Relaxed crystal structures

OF2 (Pnma), relaxed in HSE06+D3:
{"group": "Pnma", "cell": {"a": 10.117, "b": 3.496, "c": 5.839}, "sites": [["O", "4c", 0.1218, 0.25, 0.1018], ["F", "4c", 0.0525, 0.25, 0.3056], ["F", "4c", 0.2524, 0.25, 0.1698]]}

SbOF (Pnma), relaxed in HSE06+D3:
{"group": "Pnma", "cell": {"a": 8.819, "b": 4.058, "c": 5.381}, "sites": [["Sb", "4c", 0.0698, 0.25, 0.2185], ["O", "4c", 0.4446, 0.25, 0.5908], ["F", "4c", 0.2673, 0.25, 0.0513]]}

PbF2 (Pnma), relaxed in HSE06+D3:
{"group": "Pnma", "cell": {"a": 6.412, "b": 3.873, "c": 7.66}, "sites": [["Pb", "4c", 0.2444, 0.25, 0.1034], ["F", "4c", 0.0265, 0.25, 0.8485], ["F", "4c", 0.1406, 0.25, 0.4356]]}

KNaTe (Pnma), relaxed in HSE06+D3:
{"group": "Pnma", "cell": {"a": 8.277, "b": 5.032, "c": 8.936}, "sites": [["K", "4c", 0.0084, 0.25, 0.1922], ["Na", "4c", 0.1504, 0.25, 0.5763], ["Te", "4c", 0.2762, 0.25, 0.8978]]}

LiSrSb (Pnma), relaxed in HSE06+D3:
{"group": "Pnma", "cell": {"a": 7.831, "b": 4.729, "c": 8.21}, "sites": [["Li", "4c", 0.1587, 0.25, 0.077], ["Sr", "4c", 0.0009, 0.25, 0.7079], ["Sb", "4c", 0.2798, 0.25, 0.4071]]}

Sr2Ge (Pnma), relaxed in HSE06+D3:
{"group": "Pnma", "cell": {"a": 7.909, "b": 5.085, "c": 9.427}, "sites": [["Sr", "4c", 0.0181, 0.25, 0.1793], ["Sr", "4c", 0.1559, 0.25, 0.5782], ["Ge", "4c", 0.2525, 0.25, 0.8985]]}

Sr2Sn (Pnma), relaxed in HSE06+D3:
{"group": "Pnma", "cell": {"a": 8.009, "b": 5.348, "c": 9.928}, "sites": [["Sr", "4c", 0.0191, 0.25, 0.1904], ["Sr", "4c", 0.1673, 0.25, 0.5749], ["Sn", "4c", 0.2472, 0.25, 0.8971]]}

SrCaSn (Pnma), relaxed in HSE06+D3:
{"group": "Pnma", "cell": {"a": 8.222, "b": 5.1, "c": 9.438}, "sites": [["Sr", "4c", 0.0196, 0.25, 0.1856], ["Ca", "4c", 0.1525, 0.25, 0.5718], ["Sn", "4c", 0.2633, 0.25, 0.8925]]}

SrCaPb (Pnma), relaxed in HSE06+D3:
{"group": "Pnma", "cell": {"a": 8.265, "b": 5.128, "c": 9.488}, "sites": [["Sr", "4c", 0.0196, 0.25, 0.1854], ["Ca", "4c", 0.1523, 0.25, 0.5716], ["Pb", "4c", 0.2625, 0.25, 0.8924]]}

SmAsTe (Pnma), relaxed in HSE06+D3:
{"group": "Pnma", "cell": {"a": 7.505, "b": 4.007, "c": 9.865}, "sites": [["Sm", "4c", 0.2284, 0.25, 0.1601], ["As", "4c", 0.0954, 0.25, 0.4613], ["Te", "4c", 0.0883, 0.25, 0.854]]}

DyAsTe (Pnma), relaxed in HSE06+D3:
{"group": "Pnma", "cell": {"a": 7.374, "b": 3.956, "c": 9.665}, "sites": [["Dy", "4c", 0.2308, 0.25, 0.1603], ["As", "4c", 0.098, 0.25, 0.4607], ["Te", "4c", 0.0855, 0.25, 0.8538]]}

SnF2 (P41212), relaxed in HSE06+D3:
{"group": "P4_12_12", "cell": {"a": 5.043, "c": 8.478}, "sites": [["Sn", "4a", -0.0086, -0.0086, 0], ["F", "8b", 0.1375, 0.2648, 0.1623]]}
